Relaxed crystal structures

Sc3NiGe3 (C2/m), relaxed in r2SCAN:
{"group": "C2/m", "cell": {"a": 9.963, "b": 4.021, "c": 13.051, "beta": 109.94}, "sites": [["Sc", "4i", 0.0289, 0, 0.3811], ["Sc", "4i", 0.0972, 0, 0.9212], ["Sc", "4i", 0.2404, 0, 0.2276], ["Ni", "4i", 0.2586, 0, 0.5995], ["Ge", "4i", 0.3632, 0, 0.452], ["Ge", "4i", 0.3711, 0, 0.9236], ["Ge", "4i", 0.4675, 0, 0.7625]]}

Ca3Ni2Ge3 (Cmcm), relaxed in r2SCAN:
{"group": "Cmcm", "cell": {"a": 4.21, "b": 10.66, "c": 14.104}, "sites": [["Ca", "4c", 0, 0.1335, 0.25], ["Ca", "8f", 0, 0.4212, 0.11], ["Ni", "8f", 0, 0.2864, 0.5947], ["Ge", "4c", 0, 0.829, 0.25], ["Ge", "8f", 0, 0.137, 0.0387]]}

Hf4NiGe4 (C2/m), relaxed in r2SCAN:
{"group": "C2/m", "cell": {"a": 9.861, "b": 3.745, "c": 8.854, "beta": 109.79}, "sites": [["Hf", "4i", 0.1043, 0, 0.379], ["Hf", "4i", 0.248, 0, 0.8484], ["Ni", "2a", 0, 0, 0], ["Ge", "4i", 0.3758, 0, 0.3866], ["Ge", "4i", 0.4653, 0, 0.1451]]}

Hf4NiGe4 (C2/m), relaxed in PBEsol:
{"group": "C2/m", "cell": {"a": 9.817, "b": 3.727, "c": 8.803, "beta": 109.69}, "sites": [["Hf", "4i", 0.1041, 0, 0.3785], ["Hf", "4i", 0.2485, 0, 0.8481], ["Ni", "2a", 0, 0, 0], ["Ge", "4i", 0.3758, 0, 0.3869], ["Ge", "4i", 0.4647, 0, 0.1451]]}

Hf4NiGe4 (Pnma), relaxed in PBEsol:
{"group": "Pnma", "cell": {"a": 6.434, "b": 13.788, "c": 6.906}, "sites": [["Hf", "8d", -0.0066, 0.0882, 0.1816], ["Hf", "8d", 0.6596, 0.1322, 0.8302], ["Ni", "4c", 0.3351, 0.25, 0.0265], ["Ge", "4c", 0.182, 0.25, 0.339], ["Ge", "4c", 0.9847, 0.25, 0.9246], ["Ge", "8d", 0.3147, 0.0323, 0.9597]]}

Sc2Ni3Ge5 (Ibam), no spin, relaxed in r2SCAN:
{"group": "Ibam", "cell": {"a": 9.55, "b": 11.161, "c": 5.767}, "sites": [["Sc", "8j", 0.2714, 0.3605, 0], ["Ni", "8j", 0.1058, 0.1405, 0], ["Ni", "4b", 0.5, 0, 0.25], ["Ge", "4a", 0, 0, 0.25], ["Ge", "8g", 0, 0.2761, 0.25], ["Ge", "8j", 0.3332, 0.0932, 0]]}

Ca3Ni2Ge3 (Cmcm), relaxed in PBEsol:
{"group": "Cmcm", "cell": {"a": 4.2, "b": 10.489, "c": 14.001}, "sites": [["Ca", "4c", 0, 0.1303, 0.25], ["Ca", "8f", 0, 0.4206, 0.1102], ["Ni", "8f", 0, 0.2883, 0.5957], ["Ge", "4c", 0, 0.8264, 0.25], ["Ge", "8f", 0, 0.1363, 0.0382]]}
